Relaxed surfaces of ZrSi2Cu6 (P-3m1)

Miller indices refer to the conventional cell with roughly a = 4.0 Å, c = 8.7 Å. A slab's termination, or an adsorbate's site, needn't be the most stable one. Unless it was free, the lattice is the bulk crystal's, which may come from another functional.

A (01-13) slab (30 Cu, 10 Si and 5 Zr atoms), relaxed in r2SCAN:
45
Lattice="3.9943 0 0 -1.9971 13.4266 0 0 0 24.8593" pbc="T T F"
Si 1.997 1.951 7.562
Cu 0 6.059 7.893
Cu 0 3.008 7.962
Zr 0 0.143 8.111
Cu 1.997 4.516 8.062
Cu 1.997 7.343 8.222
Cu 0 8.814 8.212
Cu 1.997 10.365 8.223
Si 0 11.559 8.262
Si 0 4.581 9.692
Cu 0 7.2 10.115
Cu 1.997 8.783 10.126
Cu 0 10.132 10.228
Cu 0 13.056 10.153
Zr 1.997 2.658 10.274
Cu 1.997 5.678 10.254
Cu 1.997 11.609 10.396
Si 0 0.71 10.814
Si 1.997 7.282 11.926
Cu 0 11.465 12.175
Cu 0 8.446 12.281
Zr 0 5.347 12.43
Cu 1.997 9.962 12.369
Cu 1.997 0.732 12.491
Cu 0 2.248 12.578
Cu 1.997 12.656 12.684
Si 1.997 3.413 12.933
Si 0 9.984 14.046
Cu 0 12.512 14.464
Cu 0 0.562 14.631
Cu 1.997 5.017 14.606
Zr 1.997 8.037 14.585
Cu 1.997 1.911 14.733
Cu 0 3.495 14.744
Cu 1.997 11.064 14.707
Si 0 6.113 15.168
Cu 1.997 0.329 16.636
Cu 0 1.881 16.647
Cu 1.997 3.352 16.637
Si 1.997 12.562 16.597
Zr 0 10.551 16.748
Cu 1.997 6.179 16.797
Cu 0 7.686 16.898
Cu 0 4.636 16.967
Si 1.997 8.744 17.297

A (11-20) slab (36 Cu, 12 Si and 6 Zr atoms), relaxed in r2SCAN:
54
Lattice="6.9183 0 0 0 8.5195 0 0 0 24.9857" pbc="T T F"
Si 2.165 1.616 7.406
Cu 2.301 3.922 7.373
Cu 4.617 4.598 7.373
Si 4.754 6.904 7.406
Cu 4.458 2.128 7.519
Cu 2.46 6.391 7.519
Cu 0.002 2.966 7.598
Cu 6.917 5.553 7.598
Zr 0 0 7.733
Zr 3.459 0 9.449
Cu 5.721 4.047 9.445
Cu 1.197 4.473 9.445
Si 5.732 1.655 9.454
Cu 3.393 2.99 9.534
Cu 3.526 5.53 9.534
Si 1.187 6.864 9.454
Cu 1.156 1.9 9.557
Cu 5.762 6.62 9.557
Zr 0 0 11.511
Si 2.305 1.642 11.528
Cu 4.607 1.919 11.459
Cu 6.902 2.981 11.484
Cu 2.298 4.025 11.497
Cu 4.621 4.494 11.497
Cu 0.017 5.538 11.484
Cu 2.312 6.6 11.459
Si 4.614 6.877 11.528
Zr 3.459 0 13.474
Si 5.764 1.642 13.457
Cu 1.148 1.919 13.527
Cu 3.443 2.981 13.502
Cu 5.757 4.025 13.489
Cu 1.161 4.494 13.489
Cu 3.476 5.538 13.502
Cu 5.771 6.6 13.527
Si 1.154 6.877 13.457
Cu 4.615 1.9 15.428
Cu 2.303 6.62 15.428
Zr 0 0 15.536
Si 2.273 1.655 15.532
Cu 6.852 2.99 15.452
Cu 2.262 4.047 15.541
Cu 4.657 4.473 15.541
Cu 0.067 5.53 15.452
Si 4.646 6.864 15.532
Zr 3.459 0 17.253
Cu 3.461 2.966 17.388
Cu 3.458 5.553 17.388
Cu 0.999 2.128 17.466
Cu 5.919 6.391 17.466
Si 5.624 1.616 17.579
Cu 5.76 3.922 17.612
Cu 1.158 4.598 17.612
Si 1.295 6.904 17.579

A (01-11) slab (24 Cu, 8 Si and 4 Zr atoms), relaxed in r2SCAN:
36
Lattice="3.9943 0 0 -1.9971 9.195 0 0 0 27.4529" pbc="T T F"
Cu 1.998 6.591 7.782
Cu 0.001 2.992 8.118
Si 0.001 7.645 8.165
Cu 1.998 4.276 8.595
Zr 0.001 0.118 9.046
Cu 0 5.475 9.047
Si 1.998 2.042 9.217
Cu 1.997 6.444 10.187
Cu 0.001 2.673 10.441
Cu 0 7.854 10.59
Cu 1.998 4.042 11.072
Cu 0.001 5.442 11.537
Si 1.997 8.501 11.663
Zr 1.998 1.304 12.079
Si 0 3.293 12.63
Cu 1.998 6.258 12.599
Cu 0 7.734 13.213
Cu 1.997 3.913 13.6
Cu 1.997 9.186 13.853
Cu 0 5.365 14.24
Si 1.997 0.611 14.822
Cu 1.996 6.841 14.854
Zr -0.001 2.6 15.374
Si 1.997 4.598 15.79
Cu -0.001 7.657 15.916
Cu 1.996 9.057 16.381
Cu 0 5.245 16.863
Cu 1.996 1.231 17.012
Cu 1.997 6.655 17.265
Si -0.001 1.862 18.236
Zr 1.996 3.786 18.407
Cu 0 7.624 18.406
Cu 1.996 8.823 18.858
Cu 1.997 0.912 19.335
Si -0.001 5.454 19.288
Cu 1.996 6.508 19.67

A (21-32) slab (54 Cu, 18 Si and 9 Zr atoms), relaxed in r2SCAN:
81
Lattice="9.4094 0 0 3.3912 10.009 0 0 0 25.7582" pbc="T T F"
Cu 5.116 1.071 7.629
Si 4.078 7.379 7.827
Cu 7.676 1.903 7.935
Cu 5.651 3.667 8.011
Cu 5.722 8.973 8.02
Si 10.32 9.714 8.015
Cu 12.648 9.588 8.075
Cu 3.626 5.154 8.156
Zr 10.16 3.778 8.296
Cu 6.053 6.178 8.368
Cu 8.321 8.427 8.401
Si 1.533 1.133 8.693
Cu 3.422 2.699 8.696
Cu 8.511 5.952 8.962
Zr 11.045 7.32 9.2
Si 7.669 3.807 9.335
Cu 3.696 0.36 9.483
Cu 5.874 1.922 9.696
Si 2.418 4.738 10.101
Cu 4.334 6.595 10.131
Cu 6.547 8.008 10.076
Cu 4.753 4.13 10.295
Cu 9.534 9.555 10.263
Zr 8.569 1.159 10.461
Cu 1.702 2.539 10.587
Cu 6.722 5.68 10.806
Si 8.744 7.406 10.754
Si 3.205 8.539 11.114
Cu 1.834 0.112 11.174
Cu 4.032 1.95 11.294
Cu 6.855 3.277 11.492
Zr 9.401 4.773 11.642
Cu 2.562 6.356 11.796
Cu 7.6 9.452 11.903
Si 6.196 1.09 11.993
Cu 5.235 7.717 12.073
Cu 2.713 3.907 12.44
Cu 4.871 5.376 12.442
Si 10.057 2.146 12.573
Cu 7.621 7.051 12.759
Zr 10.257 8.48 12.879
Cu 3.484 9.909 12.999
Si 7.066 4.804 13.185
Cu 2.843 1.574 13.316
Cu 5.001 3.044 13.318
Cu 5.87 9.242 13.685
Si 10.927 5.86 13.765
Cu 3.505 7.507 13.855
Cu 5.152 0.594 13.962
Zr 7.722 2.178 14.117
Cu 10.268 3.673 14.266
Cu 3.682 5 14.465
Cu 5.88 6.839 14.584
Si 7.9 8.421 14.644
Cu 0.991 1.27 14.952
Si 11.77 9.554 15.004
Cu 6.012 4.411 15.171
Zr 8.555 5.792 15.297
Cu 2.961 2.82 15.463
Cu 10.98 7.405 15.495
Cu 3.38 0.355 15.627
Si 5.296 2.213 15.657
Cu 4.558 8.951 15.682
Cu 1.84 5.028 16.062
Cu 4.018 6.59 16.275
Si 9.455 3.144 16.423
Zr 9.469 9.639 16.559
Cu 8.612 0.998 16.797
Cu 4.292 4.251 17.062
Si 6.18 5.818 17.065
Cu 1.66 0.772 17.39
Cu 12.193 8.533 17.358
Zr 6.964 3.173 17.462
Cu 4.088 1.797 17.603
Cu 2.063 3.284 17.747
Si 10.194 7.246 17.744
Cu 7.867 7.372 17.683
Cu 5.383 7.987 17.738
Cu 9.447 5.048 17.823
Si 7.027 9.581 17.932
Cu 2.598 5.88 18.129

A (11-21) slab (72 Cu, 24 Si and 12 Zr atoms), relaxed in r2SCAN:
108
Lattice="9.4094 0 0 4.3227 12.8677 0 0 0 26.6666" pbc="T T F"
Si 6.621 11.444 7.898
Zr 4.362 12.845 7.945
Si 9.742 4.951 8.024
Cu 10.318 2.744 8.07
Cu 7.788 9.431 8.13
Cu 9.705 7.36 8.186
Cu 2.759 0.999 8.295
Cu 3.176 3.667 8.348
Cu 2.4 5.955 8.428
Cu 8.864 12.086 8.36
Cu 10.115 9.969 8.643
Cu 11.997 8.408 8.811
Cu 5.037 2.04 8.853
Cu 6.786 0.237 8.953
Si 5.305 4.461 9.01
Cu 4.71 6.762 9.009
Si 12.166 11.006 8.951
Si 6.951 7.617 9.316
Zr 5.094 9.672 9.531
Zr 7.772 3.083 9.582
Cu 8.471 5.891 9.808
Si 0.659 1.531 9.986
Cu 6.107 12.381 10.068
Cu 10.441 4.178 10.219
Cu 9.027 8.503 10.181
Cu 7.867 10.702 10.181
Cu 2.854 2.395 10.346
Cu 4.167 0.39 10.472
Cu 10.823 6.853 10.45
Cu 3.379 5.054 10.616
Cu 10.221 11.488 10.683
Si 3.636 7.628 10.91
Cu 11.919 9.701 10.923
Si 6.307 1.275 10.99
Cu 5.139 3.284 11.061
Zr 12.891 12.509 11.449
Zr 6.005 6.01 11.463
Cu 6.928 8.814 11.586
Si 8.371 4.597 11.813
Si 5.853 10.933 11.834
Cu 9.444 2.551 11.918
Cu 8.705 7.071 12.129
Cu 1.866 0.806 12.192
Cu 9.25 9.76 12.23
Cu 10.573 5.406 12.318
Cu 7.996 11.839 12.317
Cu 2.399 3.395 12.449
Cu 11.024 8.04 12.613
Cu 4.193 1.686 12.732
Cu 3.47 6.316 12.814
Cu 10.295 12.788 12.841
Si 11.342 10.703 12.925
Si 4.529 4.239 13.069
Zr 4.31 9.128 13.257
Zr 6.879 2.734 13.41
Si 6.66 7.623 13.598
Si 9.256 1.159 13.742
Cu 5.216 11.942 13.826
Cu 7.719 5.546 13.852
Cu 6.996 10.176 13.935
Cu 9.574 3.822 14.053
Cu 8.79 8.467 14.218
Cu 3.193 0.024 14.35
Cu 10.025 6.456 14.348
Cu 1.938 2.103 14.436
Cu 2.484 4.791 14.538
Cu 9.323 11.056 14.474
Cu 11.154 9.312 14.749
Si 5.336 0.929 14.832
Si 2.818 7.265 14.854
Cu 4.26 3.048 15.08
Zr 5.184 5.852 15.204
Zr 12.03 12.221 15.217
Cu 6.05 8.578 15.606
Cu 8.679 2.161 15.744
Si 4.881 10.587 15.676
Si 7.553 4.234 15.756
Cu 0.968 0.375 15.983
Cu 7.809 6.808 16.051
Cu 9.775 5.009 16.216
Cu 7.021 11.472 16.194
Cu 8.335 9.468 16.321
Cu 10.157 7.684 16.447
Cu 3.322 1.161 16.486
Cu 2.162 3.36 16.486
Cu 9.405 12.349 16.599
Si 10.529 10.331 16.681
Cu 2.718 5.971 16.859
Zr 6.095 2.19 17.136
Zr 3.417 8.779 17.084
Si 4.238 4.245 17.35
Si 8.432 0.856 17.716
Cu 6.478 5.101 17.657
Si 5.883 7.401 17.656
Cu 4.402 11.625 17.714
Cu 6.151 9.823 17.814
Cu 8.601 3.454 17.856
Cu 1.074 1.893 18.024
Cu 8.788 5.907 18.239
Cu 8.013 8.195 18.318
Cu 6.647 12.644 18.307
Cu 8.43 10.864 18.372
Cu 3.401 2.432 18.537
Cu 10.893 4.502 18.481
Si 10.856 6.911 18.643
Cu 10.28 9.118 18.596
Zr 11.149 11.885 18.721
Si 4.568 0.418 18.769

A (11-23) slab (42 Cu, 14 Si and 7 Zr atoms), relaxed in r2SCAN:
63
Lattice="6.9183 0 0 3.4592 10.4153 0 0 0 26.1763" pbc="T T F"
Si 2.453 1.375 7.668
Cu 7.899 4.724 7.814
Cu 4.702 1.774 7.993
Cu 3.393 5.745 8.249
Cu 7.248 2.385 8.32
Cu 5.22 4.077 8.401
Zr 7.059 9.294 8.463
Cu 5.887 6.522 8.68
Si 8.199 6.85 8.69
Cu 2.812 3.37 8.8
Si 5.842 0.139 9.173
Cu 1.202 0.248 9.23
Zr 3.461 8.072 9.926
Cu 6.958 4.507 9.958
Cu 3.432 1.231 10.057
Cu 5.708 2.311 10.303
Cu 2.265 5.44 10.389
Si 4.612 5.517 10.374
Cu 1.288 2.485 10.672
Si 5.77 9.443 10.84
Cu 8.083 9.738 11.08
Cu 3.513 3.437 11.337
Cu 6.943 0.202 11.501
Zr 6.912 6.971 11.454
Cu 5.737 4.336 12.039
Si 8.067 4.455 12.144
Cu 2.396 1.003 12.224
Cu 4.732 1.475 12.389
Si 9.224 8.262 12.395
Cu 4.583 8.519 12.577
Cu 6.991 2.31 12.9
Zr 3.459 5.82 13.088
Cu 6.846 9.329 13.276
Cu 2.335 3.121 13.6
Si 4.613 3.378 13.781
Cu 9.105 10.165 13.787
Cu 1.063 0.221 13.952
Si 5.769 7.185 14.033
Cu 8.1 7.304 14.137
Cu 3.435 1.022 14.676
Zr 6.924 4.669 14.723
Cu 3.405 8.202 14.839
Cu 5.754 1.901 15.096
Si 1.148 2.197 15.336
Cu 5.63 9.155 15.504
Si 2.306 6.123 15.802
Cu 4.654 6.2 15.787
Cu 8.128 9.329 15.873
Cu 3.487 10.409 16.119
Zr 3.457 3.568 16.25
Cu 6.878 7.133 16.218
Cu 2.258 0.976 16.946
Si 4.535 1.086 17.003
Cu 4.107 8.269 17.376
Si 5.638 4.79 17.487
Cu 7.95 5.118 17.497
Zr 6.777 2.346 17.714
Cu 8.616 7.562 17.775
Cu 3.526 5.895 17.927
Cu 6.589 9.255 17.856
Cu 9.135 9.865 18.183
Cu 5.938 6.916 18.362
Si 4.465 10.264 18.508

A (11-26) slab (54 Cu, 18 Si and 9 Zr atoms), relaxed in r2SCAN:
81
Lattice="6.9183 0 0 0 14.7028 0 0 0 25.0536" pbc="T T F"
Si 4.527 4.024 7.73
Cu 3.319 1.758 7.993
Cu 2.248 14.073 7.955
Cu 2.246 4.168 8.126
Zr 3.647 6.563 8.072
Si 2.437 9.223 8.131
Cu 3.315 11.615 8.131
Cu 4.649 14.058 8.123
Cu 5.685 2.169 8.532
Cu 4.708 9.482 8.517
Cu 5.751 11.964 8.553
Si 1.044 2.274 8.745
Cu 0.012 14.671 8.947
Cu 0.194 9.866 9.071
Zr 6.681 4.788 9.172
Si 5.835 7.493 9.154
Cu 1.066 12.376 9.188
Cu 1.198 7.592 9.265
Cu 2.248 0.738 9.995
Si 4.612 0.717 10.003
Cu 2.319 10.54 10.087
Cu 3.349 13.155 10.076
Si 2.239 5.758 10.209
Zr 3.541 3.263 10.339
Cu 3.377 8.271 10.366
Cu 4.654 11.023 10.395
Cu 4.546 6.133 10.786
Cu 5.732 13.542 10.847
Cu 5.714 8.96 11.013
Si 1.098 13.804 11.147
Cu 0.046 11.342 11.246
Zr 6.853 1.684 11.376
Cu 6.91 6.716 11.407
Cu 1.152 9.011 11.549
Si 5.745 4.292 11.677
Cu 1.162 4.498 11.833
Cu 2.311 12.083 12.074
Cu 2.329 7.039 12.294
Cu 3.443 9.883 12.308
Si 4.642 12.205 12.392
Zr 3.459 0.054 12.527
Si 2.276 2.605 12.662
Cu 3.475 4.927 12.745
Cu 4.589 7.771 12.76
Cu 4.607 2.727 12.98
Cu 5.756 10.312 13.22
Si 1.173 10.518 13.377
Cu 5.766 5.799 13.505
Cu 0.008 8.094 13.646
Zr 0.065 13.126 13.677
Cu 6.872 3.468 13.808
Si 5.821 1.006 13.907
Cu 1.204 5.85 14.04
Cu 1.186 1.268 14.207
Cu 2.373 8.677 14.268
Cu 2.265 3.787 14.658
Cu 3.541 6.539 14.687
Zr 3.377 11.547 14.714
Si 4.679 9.052 14.845
Cu 3.569 1.655 14.977
Cu 4.599 4.27 14.966
Si 2.307 14.093 15.05
Cu 4.67 14.072 15.059
Cu 5.721 7.218 15.788
Cu 5.853 2.434 15.866
Si 1.083 7.317 15.9
Zr 0.238 10.022 15.882
Cu 6.724 4.944 15.982
Cu 6.906 0.139 16.107
Si 5.874 12.536 16.308
Cu 1.167 2.846 16.5
Cu 2.21 5.328 16.537
Cu 1.233 12.641 16.522
Cu 2.269 0.752 16.93
Cu 3.603 3.195 16.922
Si 4.481 5.587 16.923
Cu 4.673 10.642 16.928
Zr 3.272 8.247 16.982
Cu 4.671 0.737 17.098
Cu 3.599 13.052 17.061
Si 2.392 10.786 17.323

A (10-13) slab (30 Cu, 10 Si and 5 Zr atoms), relaxed in r2SCAN:
45
Lattice="3.9943 0 0 1.9971 13.4266 0 0 0 25.2658" pbc="T T F"
Cu 1.997 3.431 7.713
Cu 1.997 12.846 7.922
Si 3.994 2.432 8.232
Si 3.994 8.384 8.181
Cu 1.997 0.896 8.267
Zr 3.994 5.24 8.387
Cu 1.997 9.926 8.39
Cu 3.994 11.745 8.6
Cu 1.997 7.429 8.791
Cu 3.994 0.812 9.904
Cu 3.994 9.863 9.964
Si 1.997 5.558 10.191
Cu 1.997 11.628 10.291
Zr 1.997 2.759 10.467
Cu 3.994 7.323 10.484
Si 3.994 13.267 10.555
Cu 1.997 9.068 10.926
Cu 3.994 4.908 11.254
Cu 3.994 11.422 11.913
Cu 1.997 6.982 12.055
Si 3.994 2.914 12.471
Cu 3.994 8.955 12.465
Zr 3.994 0.059 12.633
Cu 1.997 4.589 12.801
Si 1.997 10.63 12.795
Cu 3.994 6.562 13.211
Cu 1.997 2.122 13.353
Cu 1.997 8.636 14.012
Cu 3.994 4.476 14.34
Si 1.997 0.277 14.711
Cu 1.997 6.221 14.782
Zr 3.994 10.785 14.799
Cu 3.994 1.915 14.975
Si 3.994 7.986 15.075
Cu 1.997 3.681 15.302
Cu 1.997 12.731 15.362
Cu 3.994 6.115 16.475
Cu 1.997 1.799 16.666
Cu 3.994 3.618 16.876
Zr 1.997 8.304 16.878
Si 1.997 11.112 17.034
Cu 3.994 12.648 16.999
Si 1.997 5.16 17.085
Cu 3.994 0.698 17.344
Cu 3.994 10.113 17.553

A (20-25) slab (54 Cu, 18 Si and 9 Zr atoms), relaxed in r2SCAN:
81
Lattice="3.9943 0 0 1.9971 24.2791 0 0 0 25.8106" pbc="T T F"
Cu 1.997 3.949 7.7
Si 3.994 8.907 7.774
Cu 1.997 10.381 7.9
Cu 3.994 12.367 7.989
Zr 3.994 5.809 8.246
Si 3.994 3.005 8.303
Cu 1.997 24.266 8.259
Cu 1.997 7.963 8.427
Cu 1.997 1.484 8.481
Cu 1.997 14.824 8.793
Si 3.994 19.844 8.919
Cu 1.997 21.407 8.99
Cu 3.994 23.233 9.037
Cu 3.994 10.556 9.408
Zr 3.994 16.774 9.407
Cu 1.997 12.323 9.569
Si 3.994 14.042 9.583
Cu 1.997 18.961 9.628
Si 1.997 6.278 10.021
Cu 3.994 1.547 10.115
Cu 3.994 8.075 10.15
Cu 1.997 9.822 10.441
Zr 1.997 3.53 10.519
Cu 3.994 21.48 10.56
Cu 1.997 23.269 10.73
Si 1.997 0.649 10.851
Cu 3.994 5.748 11.134
Cu 3.994 12.351 11.185
Si 1.997 17.192 11.169
Cu 3.994 19.004 11.312
Cu 1.997 20.78 11.598
Cu 1.997 7.856 11.747
Zr 1.997 14.417 11.698
Cu 3.994 9.923 11.953
Si 1.997 11.593 12.107
Cu 3.994 16.656 12.297
Cu 3.994 23.216 12.359
Si 3.994 3.864 12.501
Cu 1.997 5.555 12.687
Zr 3.994 1.051 12.905
Cu 3.994 7.6 12.927
Cu 1.997 18.781 12.884
Cu 3.994 20.825 13.123
Si 1.997 22.516 13.309
Cu 1.997 3.164 13.451
Cu 1.997 9.724 13.514
Si 3.994 14.787 13.703
Cu 1.997 16.457 13.857
Zr 3.994 11.963 14.113
Cu 3.994 18.525 14.064
Cu 3.994 5.601 14.213
Cu 1.997 7.376 14.499
Si 3.994 9.188 14.641
Cu 1.997 14.029 14.626
Cu 1.997 20.632 14.676
Si 1.997 1.453 14.96
Cu 3.994 3.111 15.08
Cu 1.997 4.901 15.25
Zr 3.994 22.85 15.291
Cu 3.994 16.558 15.369
Cu 3.994 0.554 15.696
Cu 1.997 18.305 15.661
Si 3.994 20.102 15.79
Cu 3.994 7.419 16.183
Si 1.997 12.339 16.228
Cu 3.994 14.057 16.241
Zr 1.997 9.607 16.403
Cu 1.997 15.825 16.403
Cu 1.997 3.147 16.774
Cu 3.994 4.973 16.82
Si 1.997 6.536 16.892
Cu 3.994 11.557 17.018
Cu 1.997 0.617 17.33
Cu 3.994 18.417 17.384
Si 1.997 23.375 17.507
Cu 3.994 2.114 17.552
Zr 1.997 20.572 17.565
Cu 1.997 14.013 17.821
Cu 3.994 15.999 17.911
Si 1.997 17.473 18.037
Cu 3.994 22.432 18.11

A (10-12) slab (24 Cu, 8 Si and 4 Zr atoms), relaxed in r2SCAN:
36
Lattice="3.9943 0 0 0 10.9748 0 0 0 24.6867" pbc="T T F"
Cu 1.997 4.171 7.543
Si 1.997 0.699 7.694
Cu 0 2.191 7.663
Cu 0 6.687 8.075
Zr 1.997 8.695 8.501
Cu 0 10.832 8.475
Si 1.997 6.007 8.947
Cu 1.997 2.515 9.141
Cu 0 4.293 9.117
Cu 1.997 0.143 10.158
Si 0 9.289 10.219
Cu 0 1.904 10.256
Cu 1.997 4.501 10.711
Zr 0 6.606 11.023
Cu 1.997 8.903 11.392
Cu 0 0.07 11.75
Cu 1.997 2.188 11.731
Si 0 3.855 11.711
Cu 1.997 0.002 12.937
Si 1.997 7.191 12.976
Cu 0 8.859 12.956
Cu 0 2.143 13.295
Zr 1.997 4.441 13.664
Cu 0 6.546 13.976
Cu 1.997 9.142 14.431
Si 1.997 1.757 14.468
Cu 0 10.904 14.529
Cu 0 8.532 15.546
Cu 1.997 6.754 15.57
Si 0 5.039 15.74
Cu 1.997 0.214 16.212
Zr 0 2.351 16.186
Cu 1.997 4.36 16.612
Cu 1.997 8.855 17.024
Si 0 10.348 16.993
Cu 0 6.876 17.143

A (11-25) slab (48 Cu, 16 Si and 8 Zr atoms), relaxed in r2SCAN:
72
Lattice="6.9183 0 0 3.4592 13.1262 0 0 0 25.0074" pbc="T T F"
Cu 0.956 1.218 7.701
Cu 3.505 11.968 7.884
Si 4.602 4.487 7.982
Si 9.416 9.737 8.044
Cu 2.315 4.527 8.132
Zr 3.626 7.005 8.181
Cu 3.323 2.119 8.353
Cu 4.796 9.921 8.358
Cu 5.882 12.581 8.382
Cu 8.208 13.119 8.625
Cu 5.726 2.664 8.878
Cu 7.179 10.48 8.865
Si 5.893 7.998 9.063
Si 1.101 2.926 9.264
Cu 8.148 8.21 9.274
Zr 6.777 5.388 9.366
Cu 6.874 0.558 9.734
Cu 9.238 11.276 9.871
Cu 4.697 11.568 10.173
Cu 3.385 8.997 10.33
Cu 2.285 1.234 10.419
Si 4.606 1.403 10.542
Si 2.281 6.503 10.451
Zr 3.487 3.964 10.576
Cu 4.614 6.88 10.837
Cu 5.799 9.592 10.808
Cu 7.009 12.181 10.816
Cu 8.085 9.849 11.441
Cu 6.96 7.487 11.461
Zr 6.909 2.537 11.826
Cu 9.202 12.955 11.788
Si 5.763 5.097 11.856
Si 4.599 13.078 11.958
Cu 8.08 5.348 12.16
Cu 3.408 10.758 12.17
Cu 2.322 7.934 12.36
Cu 4.596 8.655 12.647
Cu 3.51 5.831 12.837
Cu 5.756 11.241 12.848
Si 2.32 3.511 13.05
Zr 3.468 0.925 13.181
Cu 4.634 3.633 13.22
Si 8.074 11.491 13.152
Cu 6.877 9.102 13.546
Cu 5.752 6.74 13.566
Cu 6.828 4.407 14.191
Cu 8.038 6.997 14.199
Cu 9.222 9.708 14.17
Zr 3.431 12.625 14.431
Si 5.771 2.059 14.466
Cu 1.174 2.229 14.589
Si 4.638 10.086 14.557
Cu 3.533 7.591 14.677
Cu 2.221 5.02 14.835
Cu 4.599 5.312 15.136
Cu 3.504 2.905 15.274
Zr 7.06 11.2 15.642
Si 2.358 0.537 15.743
Cu 5.688 8.378 15.734
Si 7.943 8.59 15.944
Cu 4.651 0.798 16.13
Cu 6.658 6.109 16.143
Cu 5.629 3.469 16.382
Cu 7.955 4.008 16.625
Cu 2.123 6.667 16.65
Cu 7.054 1.344 16.654
Zr 3.292 9.584 16.826
Cu 4.603 12.062 16.875
Si 4.42 6.852 16.963
Si 9.235 12.102 17.026
Cu 3.413 4.62 17.124
Cu 2.503 2.244 17.307

A (22-41) slab (66 Cu, 22 Si and 11 Zr atoms), relaxed in r2SCAN with the first 36 atoms held:
99
Lattice="6.9183 0 0 3.4592 17.1557 0 0 0 25.7181" pbc="T T F"
Cu 5.765 12.223 10.944
Cu 8.071 12.697 10.999
Cu 3.459 13.745 11.122
Cu 5.765 14.796 11.245
Si 8.071 15.057 11.276
Zr 3.459 16.691 11.467
Si 2.306 1.169 11.659
Cu 4.612 1.43 11.689
Cu 6.918 2.481 11.812
Cu 2.306 3.529 11.935
Cu 4.612 4.002 11.991
Cu 6.918 5.051 12.114
Cu 2.306 6.102 12.237
Si 4.612 6.363 12.267
Zr 6.918 7.997 12.459
Si 2.306 9.63 12.65
Cu 4.612 9.892 12.681
Cu 6.918 10.943 12.804
Cu 9.224 11.991 12.927
Cu 4.612 12.464 12.983
Cu 6.918 13.512 13.105
Cu 9.224 14.563 13.229
Si 4.612 14.824 13.259
Zr 6.918 16.458 13.451
Si 5.765 0.936 13.642
Cu 1.153 1.198 13.673
Cu 3.459 2.249 13.796
Cu 5.765 3.297 13.919
Cu 1.153 3.77 13.974
Cu 3.459 4.818 14.097
Cu 5.765 5.869 14.22
Si 8.071 6.13 14.251
Zr 3.459 7.764 14.442
Si 5.765 9.398 14.634
Cu 8.071 9.659 14.665
Cu 3.459 10.71 14.788
Si 2.208 1.49 7.602
Cu 4.467 2.057 7.79
Cu 2.305 3.799 7.843
Cu 6.894 2.941 7.931
Cu 4.605 4.561 7.94
Zr 3.501 17.144 7.858
Cu 6.907 5.503 8.241
Si 4.747 6.874 8.196
Cu 2.47 6.245 8.276
Si 2.17 10.157 8.602
Zr 6.92 8.451 8.727
Cu 4.491 10.461 8.742
Cu 6.914 11.402 8.925
Cu 9.187 12.481 8.879
Cu 4.662 12.906 8.948
Cu 6.925 13.965 9.202
Cu 9.234 14.987 9.224
Si 4.686 15.218 9.2
Zr 6.872 16.927 9.543
Si 5.718 1.419 9.668
Cu 1.159 1.704 9.747
Cu 3.43 2.746 9.891
Cu 5.758 3.8 9.923
Cu 1.227 4.259 9.954
Cu 3.55 5.264 10.191
Si 8.118 6.616 10.247
Cu 5.774 6.359 10.291
Zr 3.453 8.24 10.424
Si 5.733 9.872 10.652
Cu 8.072 10.133 10.747
Cu 3.408 11.214 10.834
Cu 5.761 11.773 14.938
Cu 8.144 12.189 15.032
Cu 3.53 13.255 15.033
Cu 5.767 14.331 15.166
Si 8.104 14.56 15.27
Zr 3.448 16.211 15.453
Cu 4.633 1.025 15.639
Si 2.279 0.739 15.652
Cu 6.906 2.049 15.745
Cu 2.316 3.122 15.927
Cu 4.704 3.618 16.028
Cu 7.033 4.577 15.985
Cu 2.342 5.77 16.201
Zr 6.932 7.501 16.341
Si 4.622 6.04 16.357
Cu 4.5 9.536 16.645
Si 2.204 9.061 16.733
Cu 6.902 10.468 16.686
Cu 2.291 11.356 17.018
Cu 4.61 12.027 17.035
Cu 6.913 13.035 16.978
Cu 9.371 13.838 17.132
Zr 6.894 16.021 17.167
Si 4.749 14.334 17.32
Cu 1.006 0.838 17.634
Si 5.635 0.341 17.712
Cu 3.423 1.797 17.674
Cu 3.372 4.385 17.931
Cu 5.744 2.613 17.963
Cu 1.142 3.282 18.048
Cu 5.849 5.041 18.042
Si 1.162 5.583 18.182
